Relaxed structures from a DFT study of interstitial H near the interface of amorphous HfO2 on amorphous In3GaZn2O8

They can include metastable forms and reference structures, such as a clean host or a free molecule. Learned potentials proposed many of the starting structures, and made any amorphous part.

A periodic cell (Ga10HHf40In30O160Zn20, charge +1), relaxed in r2SCAN:
261
Lattice="11 0 0 0 11 0 0 0 26.6804" pbc="T T T"
O 4.31 5.71 0.302
In 1.716 9.243 0.28
O 5.044 10.992 0.549
Ga 0.846 4.067 0.735
O 3.473 8.243 0.73
O 10.503 5.369 0.89
In 9.628 1.819 0.962
Zn 5.047 1.879 1.081
O 0.407 7.758 1.115
O 6.984 5.291 1.422
Zn 6.907 7.392 1.43
O 7.416 9.62 1.469
O 8.858 7.322 1.576
In 9.623 9.367 1.805
O 0.571 2.603 1.903
O 0.709 10.18 1.928
O 1.935 5.021 1.993
In 4.843 9.491 1.999
In 1.851 0.937 2.068
In 3.661 6.464 2.106
Zn 7.219 0.391 2.26
In 8.874 5.246 2.321
O 3.556 2.146 2.415
Ga 0.735 6.437 2.401
O 9.235 0.38 2.48
O 6.408 2.248 2.51
Zn 5.941 4.1 2.483
O 9.127 3.18 2.749
O 5.378 7.585 2.754
O 3.126 10.391 2.983
Zn 3.025 3.772 3.322
O 2.125 7.308 3.29
O 4.593 4.998 3.474
O 5.803 10.689 3.546
O 10.511 5.882 3.654
Zn 4.284 0.866 3.816
In 1.557 9.206 3.761
O 10.281 9.062 3.898
Zn 7.75 2.396 3.962
In 10.978 3.408 3.967
O 0.704 1.275 4.226
O 7.889 5.61 4.217
In 9.966 0.11 4.521
In 5.768 6.57 4.664
In 9.242 7.351 4.677
O 1.852 3.88 4.829
O 8.027 0.67 4.949
O 7.283 8.081 4.866
In 6.655 9.931 5.337
O 3.522 1.374 5.455
O 9.788 3.65 5.635
O 7.051 3.073 5.66
O 3.861 6.889 5.725
Ga 8.079 4.634 5.834
O 1.872 9.174 5.817
In 1.557 1.305 6.201
In 2.616 5.243 6.227
O 6.311 5.472 6.341
O 4.75 9.706 6.341
O 10.721 0.079 6.51
O 9.887 7.976 6.542
Ga 3.401 8.434 6.603
Ga 4.255 0.422 6.868
Zn 5.49 3.568 6.852
In 7.636 1.428 6.965
Zn 0.316 9.196 6.975
O 7.482 10.352 7.209
O 5.572 1.559 7.406
O 8.81 5.352 7.41
O 1 5.571 7.438
O 3.813 4.189 7.502
In 10.556 4.015 7.664
O 2.714 0.354 7.838
O 0.86 2.325 7.916
Ga 9.133 7.093 7.925
O 9.086 2.331 8.082
Zn 6.438 6.034 8.142
O 2.969 8.091 8.405
In 10.342 0.596 8.557
O 7.534 7.58 8.737
O 6.358 4.05 8.775
O 0.528 9.759 8.863
Zn 1.409 6.707 8.972
In 7.041 9.7 9.103
O 10.397 7.039 9.267
Zn 5.421 1.314 9.417
Zn 2.108 2.046 9.376
In 4.35 4.445 9.55
In 2.642 9.934 9.463
O 4.937 10.39 9.584
O 7.29 1.171 9.698
O 5.328 6.395 9.749
O 9.083 10.041 9.723
In 8.027 3.35 9.758
O 10.04 4.264 9.788
O 3.995 2.443 9.887
O 2.674 5.647 10.177
Ga 10.523 8.8 10.263
O 10.453 1.236 10.507
O 2.3 0.521 10.732
In 3.749 7.36 10.68
O 1.313 7.933 10.725
Ga 9.793 5.928 10.774
In 6.992 7.073 11.023
O 6.605 9.097 11.139
In 8.563 0.576 11.246
O 1.656 3.017 11.173
O 7.997 5.274 11.153
O 9.156 7.679 11.323
In 10.618 3.065 11.609
O 3.497 9.168 11.58
Ga 5.118 10.139 11.564
O 8.504 2.704 11.768
Zn 0.764 0.394 11.851
In 3.562 1.953 11.939
O 4.052 4.094 12.07
In 2.047 4.856 12.07
O 10.827 9.694 12.059
O 5.428 0.9 12.216
O 10.873 5.267 12.163
O 5.253 6.83 12.448
In 1.368 8.349 12.786
Zn 8.104 4.255 12.896
O 8.058 10.688 13.015
In 9.128 8.801 13.099
O 10.806 1.511 13.152
Ga 4.984 5.164 13.197
O 2.279 6.498 13.42
O 2.605 1.002 13.561
O 6.417 4.172 13.73
O 5.191 9.865 13.659
O 1.223 3.913 13.927
O 10.687 7.57 13.914
Zn 5.815 8.035 13.939
O 7.675 7.67 13.996
Hf 6.367 0.42 14.183
Zn 3.376 10.379 14.338
O 9.266 4.644 14.389
Hf 0.075 5.654 14.369
Zn 9.786 0.73 14.686
Hf 1.183 2.052 14.672
O 2.251 8.784 14.703
O 5.221 1.955 15.036
O 4.343 5.327 14.958
O 8.083 0.423 15.378
Hf 3.121 6.968 15.367
O 0.482 10.953 15.377
Zn 8.314 6.741 15.51
O 10.435 2.433 15.682
Hf 5.856 3.925 15.691
O 4.886 7.991 15.66
O 1.527 5.843 15.939
O 2.477 2.415 16.208
O 10.03 6 16.249
O 5.849 10.795 16.168
O 7.515 2.82 16.326
O 6.985 5.468 16.343
O 3.116 10.762 16.293
Hf 9.272 3.912 16.388
Hf 1.371 9.755 16.647
Hf 4.351 1.257 16.795
O 7.642 7.967 17.018
Hf 5.807 8.955 17.173
Hf 7.799 0.937 17.292
O 4.721 3.415 17.283
O 2.51 7.844 17.317
O 10.806 8.323 17.375
O 0.107 4.126 17.606
O 9.49 10.705 17.645
Hf 0.63 6.452 17.676
Hf 1.98 3.346 17.882
O 8.615 4.658 18.198
O 5.96 1.308 18.304
O 9.212 2.076 18.289
Hf 7.079 6.036 18.31
Hf 9.035 8.834 18.313
O 5.303 7.411 18.412
O 4.488 9.918 18.533
O 7.225 10.05 18.508
O 1.302 10.684 18.474
O 3.37 1.942 18.663
O 2.183 5.182 18.749
O 0.889 2.144 19.106
Hf 10.478 0.576 19.23
Hf 5.25 3.021 19.345
O 5.95 4.845 19.307
Hf 3.59 8.159 19.325
Hf 10.031 3.682 19.425
O 10.664 5.882 19.51
O 8.342 7.207 19.471
O 1.463 7.733 19.738
Hf 2.509 0.668 20.037
O 10.007 9.516 19.991
Hf 5.911 10.71 20.028
O 6.737 2.524 20.563
Hf 1.508 5.807 20.637
O 4.517 1.052 20.731
O 9.828 1.95 20.727
O 8.7 4.508 20.723
O 3.622 6.646 20.697
O 2.728 9.711 20.724
O 5.112 9.07 20.931
O 0.671 0.208 21.005
H 3.134 3.401 21.032
O 4.044 3.772 20.977
O 0.498 3.995 21.029
Hf 9.276 6.358 21.119
Hf 0.697 9.092 21.182
O 7.347 10.694 21.38
O 2.34 1.991 21.674
O 0.076 6.987 21.889
Hf 7.507 3.515 22.032
Hf 0.332 2.151 22.077
O 8.02 7.61 22.092
O 6.344 5.185 22.342
Hf 4.361 5.621 22.301
O 2.232 5.627 22.528
Hf 3.896 9.141 22.562
Hf 4.207 2.046 22.708
Hf 8.205 9.535 22.652
O 1.956 8.561 22.806
O 10.219 9.413 22.782
O 4.205 0.015 23.138
O 8.798 5.324 23.084
O 6.191 2.35 23.274
O 8.899 2.595 23.309
O 4.809 7.395 23.276
O 4.031 4.009 23.545
O 0.632 0.66 23.725
O 0.442 3.237 23.814
Hf 7.25 6.588 23.805
Hf 1.321 6.874 23.819
O 7.28 8.644 24.254
O 8.612 10.908 24.261
O 3.249 1.813 24.572
Hf 9.727 4.177 24.55
Hf 7.526 1.69 24.712
Hf 10.513 10.238 24.685
O 6.127 0.173 24.948
O 10.907 5.901 24.886
O 3.723 9.18 24.867
O 5.721 5.76 24.96
O 2.816 6.279 24.987
O 0.588 8.489 25.235
Hf 4.121 0.08 25.319
Hf 1.176 1.87 25.283
O 8.048 3.5 25.518
Hf 3.869 4.278 25.541
O 8.377 6.276 25.492
Hf 4.464 7.369 25.622
Hf 7.296 9.862 26.073
O 10.84 0.547 26.199
O 10.605 3.097 26.191
O 9.299 9.135 26.216
O 5.296 3.119 26.321
O 2.172 3.509 26.256
Zn 6.744 4.681 26.3
Hf 10.022 7.098 26.352
O 2.375 0.303 26.525
O 6.056 8.253 26.529
O 7.931 0.941 26.658

A periodic cell (Ga10HHf40In30O160Zn20, net moment 1 μB), relaxed in r2SCAN:
261
Lattice="11 0 0 0 11 0 0 0 26.6804" pbc="T T T"
O 4.332 5.697 0.298
In 1.73 9.245 0.307
O 5.071 10.956 0.485
Ga 0.832 4.061 0.748
O 3.482 8.229 0.702
O 10.49 5.354 0.88
In 9.61 1.804 0.964
Zn 5.056 1.83 1.07
O 0.408 7.749 1.131
O 6.989 5.251 1.408
Zn 6.901 7.352 1.416
O 7.416 9.636 1.47
O 8.849 7.307 1.565
In 9.622 9.346 1.818
O 0.545 2.598 1.898
O 0.714 10.174 1.934
O 1.932 5.015 2
In 4.853 9.479 1.971
In 3.669 6.458 2.092
In 1.816 0.944 2.164
In 8.87 5.241 2.327
Zn 7.236 0.359 2.356
O 3.551 2.138 2.402
Ga 0.748 6.438 2.424
O 9.244 0.366 2.482
O 6.387 2.21 2.523
Zn 5.932 4.072 2.477
O 9.11 3.173 2.746
O 5.389 7.572 2.742
O 3.138 10.379 2.971
Zn 3.027 3.763 3.338
O 2.146 7.303 3.297
O 4.592 4.988 3.468
O 5.796 10.647 3.562
O 10.519 5.856 3.661
Zn 4.308 0.865 3.799
In 1.575 9.198 3.79
O 10.288 9.043 3.904
Zn 7.746 2.404 3.966
In 10.96 3.427 3.975
O 0.708 1.28 4.217
O 7.885 5.606 4.217
In 9.975 0.096 4.534
In 5.762 6.561 4.662
In 9.245 7.345 4.699
O 8.025 0.663 4.942
O 1.851 3.841 4.859
O 7.278 8.061 4.903
O 3.535 1.377 5.435
In 6.657 9.914 5.366
O 7.041 3.074 5.66
O 9.775 3.663 5.653
Ga 8.067 4.64 5.842
O 3.87 6.881 5.75
O 1.887 9.149 5.849
In 1.566 1.387 6.194
In 2.608 5.243 6.234
O 6.3 5.463 6.349
O 4.757 9.707 6.386
O 10.746 0.109 6.519
O 9.885 8.005 6.56
Ga 3.417 8.423 6.633
Ga 4.254 0.435 6.856
Zn 5.479 3.571 6.853
In 7.639 1.436 6.953
Zn 0.323 9.221 6.984
O 7.498 10.364 7.229
O 5.573 1.564 7.417
O 8.794 5.378 7.419
O 0.99 5.589 7.443
O 3.795 4.173 7.511
In 10.539 4.037 7.677
O 2.717 0.408 7.84
O 0.851 2.358 7.934
Ga 9.119 7.121 7.934
O 9.069 2.343 8.099
Zn 6.447 6.042 8.144
O 2.985 8.104 8.45
In 10.344 0.615 8.56
O 6.353 4.059 8.786
O 7.521 7.601 8.755
O 0.536 9.775 8.882
Zn 1.385 6.708 8.983
In 7.04 9.728 9.125
O 10.377 7.051 9.281
Zn 5.411 1.328 9.416
Zn 2.112 2.08 9.381
In 2.647 9.985 9.447
In 4.348 4.461 9.547
O 4.916 10.406 9.613
O 7.276 1.165 9.73
O 9.088 10.05 9.744
In 8.015 3.351 9.771
O 10.024 4.28 9.805
O 5.324 6.408 9.751
O 3.997 2.463 9.911
O 2.671 5.654 10.178
Ga 10.524 8.808 10.273
O 10.448 1.254 10.514
In 3.729 7.4 10.62
O 2.3 0.546 10.743
O 1.29 7.913 10.741
Ga 9.776 5.943 10.79
In 6.977 7.09 11.027
O 1.649 3.039 11.187
O 7.98 5.287 11.174
O 6.594 9.119 11.161
In 8.567 0.583 11.262
O 9.143 7.691 11.34
In 10.611 3.083 11.614
O 3.476 9.173 11.609
Ga 5.098 10.154 11.583
Zn 0.759 0.406 11.847
O 8.496 2.714 11.786
In 3.554 1.975 11.954
O 4.04 4.107 12.104
In 2.045 4.883 12.071
O 10.831 9.706 12.071
O 5.416 0.918 12.246
O 10.865 5.283 12.176
O 5.255 6.839 12.463
In 1.38 8.364 12.787
Zn 8.079 4.263 12.908
O 8.064 10.709 13.042
In 9.13 8.814 13.11
O 10.8 1.518 13.153
Ga 4.982 5.18 13.218
O 2.26 6.507 13.444
O 2.594 1.017 13.572
O 5.184 9.883 13.678
O 6.403 4.18 13.773
O 1.213 3.925 13.938
O 10.688 7.587 13.928
Zn 5.809 8.05 13.935
O 7.671 7.704 14.021
Hf 6.354 0.443 14.194
Zn 3.367 10.399 14.344
O 9.249 4.673 14.394
Hf 0.075 5.67 14.368
Zn 9.771 0.729 14.676
Hf 1.166 2.065 14.674
O 2.245 8.803 14.713
O 4.334 5.345 14.982
O 5.209 1.972 15.078
O 8.069 0.46 15.391
Hf 3.117 6.993 15.38
O 0.466 10.962 15.39
Zn 8.308 6.74 15.506
O 10.405 2.445 15.664
Hf 5.816 3.937 15.731
O 4.89 8.003 15.665
O 1.526 5.858 15.941
O 2.467 2.412 16.205
O 5.85 10.807 16.176
O 10.023 6.008 16.258
O 3.108 10.768 16.302
O 7.49 2.843 16.359
Hf 9.257 3.919 16.377
O 6.986 5.47 16.358
Hf 1.366 9.765 16.653
Hf 4.339 1.252 16.832
O 7.649 7.974 17.024
Hf 5.822 8.968 17.167
Hf 7.779 0.954 17.302
O 4.653 3.46 17.33
O 2.514 7.869 17.316
O 10.804 8.324 17.385
O 0.133 4.135 17.578
O 9.482 10.711 17.642
Hf 0.616 6.44 17.666
Hf 2.028 3.364 17.874
O 8.635 4.656 18.215
O 5.938 1.323 18.311
O 9.229 2.086 18.262
Hf 7.087 6.053 18.313
Hf 9.036 8.84 18.319
O 5.32 7.434 18.418
O 4.503 9.948 18.51
O 7.228 10.065 18.519
O 1.292 10.703 18.483
O 3.35 1.927 18.67
O 2.196 5.21 18.738
O 0.884 2.173 19.091
Hf 10.486 0.571 19.208
O 5.988 4.868 19.34
Hf 3.614 8.22 19.321
Hf 5.23 3.054 19.419
Hf 10.054 3.661 19.377
O 10.713 5.846 19.535
O 8.376 7.191 19.465
O 1.473 7.785 19.733
O 10 9.511 19.993
Hf 5.91 10.752 20.031
Hf 2.483 0.714 20.084
O 6.819 2.489 20.492
Hf 1.593 5.925 20.611
O 3.635 6.663 20.646
O 4.491 1.077 20.725
O 9.839 1.945 20.701
O 2.715 9.748 20.73
O 8.826 4.462 20.769
O 5.099 9.093 20.899
O 0.618 0.181 21.023
O 0.658 3.966 21.026
H 1.499 3.453 21.072
O 4.223 3.717 21.095
Hf 9.302 6.349 21.13
Hf 0.691 9.099 21.208
O 7.337 10.691 21.392
O 2.206 1.98 21.722
O 0.099 6.984 21.877
Hf 7.52 3.473 21.998
O 8.032 7.601 22.081
Hf 0.16 1.932 22.235
Hf 4.416 5.513 22.19
O 6.427 5.182 22.351
O 2.279 5.655 22.504
Hf 4.134 2.165 22.635
Hf 3.912 9.136 22.572
Hf 8.197 9.518 22.655
O 1.967 8.555 22.806
O 10.217 9.396 22.803
O 4.151 0.047 23.093
O 8.866 5.336 23.079
O 6.198 2.345 23.219
O 8.983 2.534 23.237
O 4.817 7.355 23.242
O 4.052 4.063 23.59
O 0.596 0.599 23.761
O 0.47 3.195 23.814
Hf 7.272 6.57 23.804
Hf 1.36 6.859 23.831
O 8.616 10.895 24.244
O 7.272 8.634 24.252
O 3.22 1.856 24.55
Hf 9.762 4.171 24.533
Hf 7.526 1.664 24.663
O 3.784 9.178 24.819
Hf 10.476 10.177 24.751
O 6.128 0.17 24.894
O 10.946 5.871 24.889
O 5.766 5.768 24.978
O 2.813 6.279 25.025
Hf 4.116 0.104 25.242
Hf 1.193 1.844 25.326
O 0.586 8.457 25.251
O 8.03 3.506 25.396
O 8.412 6.262 25.481
Hf 3.862 4.268 25.573
Hf 4.495 7.356 25.579
Hf 7.258 9.876 26.089
O 10.83 0.515 26.22
O 10.591 3.076 26.182
O 9.271 9.114 26.217
O 5.295 3.096 26.321
O 2.159 3.494 26.277
Zn 6.754 4.639 26.289
O 2.375 0.276 26.449
Hf 10.037 7.074 26.358
O 6.056 8.245 26.541
O 7.925 0.957 26.608

A periodic cell (Ga10HHf40In30O160Zn20, charge -1), relaxed in r2SCAN:
261
Lattice="11 0 0 0 11 0 0 0 26.6804" pbc="T T T"
O 4.322 5.685 0.289
In 1.731 9.246 0.319
O 5.05 10.951 0.47
Ga 0.823 4.057 0.749
O 3.486 8.222 0.689
O 10.471 5.341 0.858
In 9.6 1.8 0.967
Zn 5.037 1.823 1.071
O 0.416 7.731 1.124
O 6.976 5.247 1.401
Zn 6.897 7.352 1.414
O 8.846 7.304 1.543
O 7.404 9.636 1.461
In 9.619 9.34 1.824
O 0.522 2.596 1.888
O 0.709 10.172 1.929
O 1.924 5.011 1.998
In 4.843 9.482 1.976
In 3.671 6.449 2.089
In 1.778 0.952 2.253
In 8.861 5.242 2.321
Zn 7.238 0.345 2.385
O 3.531 2.139 2.4
Ga 0.752 6.438 2.433
O 9.239 0.359 2.483
O 6.362 2.194 2.529
Zn 5.933 4.065 2.489
O 9.088 3.173 2.74
O 5.388 7.57 2.731
O 3.132 10.377 2.981
O 2.154 7.3 3.299
Zn 3.019 3.762 3.356
O 4.585 4.986 3.469
O 5.792 10.633 3.57
O 10.517 5.84 3.655
Zn 4.325 0.879 3.789
In 1.576 9.19 3.816
O 10.287 9.029 3.902
Zn 7.737 2.405 3.967
In 10.936 3.451 3.982
O 0.689 1.301 4.223
O 7.873 5.604 4.213
In 9.972 0.083 4.548
In 5.756 6.561 4.664
In 9.241 7.343 4.714
O 8.018 0.664 4.943
O 1.841 3.823 4.884
O 7.27 8.055 4.921
O 3.536 1.387 5.423
In 6.657 9.911 5.383
O 7.028 3.079 5.659
O 9.759 3.681 5.67
Ga 8.053 4.648 5.847
O 3.874 6.88 5.763
O 1.892 9.133 5.877
In 1.565 1.447 6.193
In 2.599 5.249 6.24
O 6.291 5.463 6.357
O 4.758 9.713 6.411
O 10.76 0.128 6.53
O 9.878 8.026 6.574
Ga 3.426 8.419 6.65
Ga 4.249 0.448 6.844
In 7.636 1.445 6.949
Zn 5.467 3.576 6.852
Zn 0.323 9.237 6.994
O 7.505 10.374 7.245
O 5.568 1.57 7.425
O 8.775 5.394 7.434
O 0.979 5.603 7.45
O 3.78 4.166 7.519
In 10.524 4.054 7.687
O 2.718 0.449 7.843
Ga 9.109 7.138 7.942
O 0.841 2.38 7.955
O 9.056 2.354 8.115
Zn 6.451 6.047 8.149
O 2.992 8.114 8.476
In 10.343 0.628 8.563
O 6.346 4.066 8.796
O 7.513 7.614 8.773
O 0.54 9.785 8.9
Zn 1.371 6.71 8.992
In 7.039 9.745 9.139
O 10.365 7.059 9.293
Zn 5.401 1.331 9.414
Zn 2.117 2.099 9.386
In 2.648 10.017 9.431
In 4.345 4.47 9.546
O 4.897 10.41 9.638
O 7.262 1.161 9.75
In 8.005 3.355 9.781
O 10.018 4.29 9.82
O 5.321 6.416 9.759
O 9.09 10.054 9.763
O 3.999 2.474 9.929
O 2.669 5.657 10.183
Ga 10.526 8.814 10.284
O 10.445 1.26 10.522
In 3.715 7.426 10.588
O 2.304 0.556 10.755
Ga 9.771 5.952 10.803
O 1.279 7.898 10.755
In 6.972 7.102 11.028
O 1.648 3.047 11.202
O 7.975 5.296 11.189
O 6.589 9.133 11.179
In 8.565 0.587 11.27
O 9.139 7.698 11.359
In 10.608 3.09 11.614
O 3.465 9.166 11.649
Ga 5.085 10.156 11.597
Zn 0.757 0.412 11.845
O 8.494 2.718 11.798
In 3.553 1.983 11.966
O 4.035 4.111 12.128
In 2.046 4.896 12.074
O 10.84 9.711 12.086
O 10.865 5.291 12.19
O 5.412 0.92 12.268
O 5.27 6.841 12.481
In 1.399 8.374 12.791
Zn 8.08 4.272 12.915
In 9.141 8.822 13.123
O 8.075 10.72 13.059
O 10.803 1.525 13.157
Ga 4.988 5.185 13.226
O 2.256 6.509 13.464
O 2.597 1.023 13.586
O 5.187 9.885 13.696
O 6.405 4.178 13.785
O 10.701 7.597 13.942
Zn 5.816 8.053 13.941
O 1.216 3.933 13.951
O 7.681 7.733 14.053
Hf 6.357 0.446 14.198
Zn 3.369 10.402 14.348
O 9.248 4.687 14.403
Hf 0.083 5.681 14.375
Zn 9.769 0.731 14.669
Hf 1.165 2.073 14.675
O 2.248 8.806 14.73
O 4.338 5.347 14.994
O 5.214 1.976 15.09
O 8.071 0.471 15.401
Hf 3.122 6.993 15.387
O 0.463 10.963 15.395
Zn 8.319 6.741 15.513
O 10.402 2.447 15.667
Hf 5.818 3.94 15.739
O 4.894 8.003 15.674
O 1.534 5.859 15.954
O 2.468 2.412 16.209
O 5.853 10.809 16.184
O 10.031 6.013 16.267
O 3.11 10.771 16.308
O 7.492 2.851 16.371
Hf 9.262 3.923 16.379
O 6.988 5.475 16.362
Hf 1.367 9.767 16.65
Hf 4.341 1.252 16.838
O 7.653 7.974 17.033
Hf 5.828 8.97 17.171
Hf 7.783 0.958 17.308
O 4.647 3.465 17.336
O 2.522 7.87 17.327
O 10.809 8.328 17.389
O 0.14 4.135 17.578
O 9.486 10.713 17.645
Hf 0.622 6.444 17.675
Hf 2.037 3.366 17.876
O 8.641 4.66 18.215
O 5.94 1.326 18.314
O 9.235 2.088 18.263
Hf 7.094 6.057 18.316
Hf 9.041 8.843 18.323
O 5.326 7.437 18.423
O 4.508 9.951 18.51
O 7.233 10.069 18.523
O 1.296 10.704 18.484
O 3.354 1.926 18.672
O 2.202 5.213 18.74
O 0.89 2.174 19.09
Hf 10.493 0.572 19.209
O 5.991 4.871 19.337
Hf 3.614 8.222 19.317
Hf 5.234 3.057 19.422
Hf 10.062 3.66 19.378
O 10.717 5.844 19.535
O 8.386 7.191 19.467
O 1.471 7.784 19.731
O 10.002 9.514 19.996
Hf 5.914 10.754 20.034
Hf 2.487 0.714 20.087
O 6.825 2.495 20.49
Hf 1.598 5.924 20.613
O 3.637 6.668 20.644
O 4.496 1.08 20.723
O 9.846 1.944 20.699
O 2.72 9.746 20.724
O 8.827 4.459 20.761
O 5.109 9.095 20.899
O 0.624 0.178 21.022
O 0.664 3.968 21.019
H 1.5 3.449 21.076
O 4.221 3.72 21.088
Hf 9.307 6.343 21.134
Hf 0.696 9.099 21.209
O 7.345 10.694 21.39
O 2.207 1.982 21.719
O 0.103 6.98 21.876
Hf 7.527 3.474 22.001
O 8.037 7.597 22.074
Hf 0.159 1.93 22.242
Hf 4.42 5.515 22.189
O 6.43 5.177 22.345
O 2.283 5.655 22.501
Hf 4.137 2.168 22.634
Hf 3.92 9.129 22.571
Hf 8.207 9.514 22.649
O 1.973 8.552 22.8
O 10.227 9.389 22.797
O 4.143 0.047 23.081
O 8.866 5.327 23.068
O 6.2 2.341 23.208
O 8.993 2.529 23.23
O 4.833 7.346 23.228
O 4.057 4.065 23.582
O 0.594 0.597 23.756
O 0.476 3.196 23.807
Hf 7.271 6.568 23.803
Hf 1.361 6.859 23.833
O 7.28 8.633 24.239
O 8.626 10.893 24.228
O 3.231 1.866 24.545
Hf 9.766 4.167 24.536
Hf 7.53 1.654 24.656
O 3.81 9.165 24.796
Hf 10.48 10.17 24.755
O 6.134 0.161 24.879
O 10.949 5.865 24.88
O 5.769 5.761 24.975
O 2.817 6.273 25.012
Hf 4.114 0.098 25.228
O 0.588 8.448 25.245
Hf 1.194 1.83 25.331
O 8.019 3.506 25.374
O 8.419 6.257 25.463
Hf 3.855 4.255 25.569
Hf 4.498 7.347 25.581
Hf 7.259 9.872 26.085
O 10.819 0.51 26.214
O 10.584 3.062 26.167
O 9.269 9.109 26.206
O 5.289 3.086 26.314
O 2.149 3.49 26.272
Zn 6.744 4.622 26.291
O 2.358 0.24 26.373
Hf 10.038 7.069 26.355
O 6.068 8.231 26.519
O 7.925 0.954 26.589
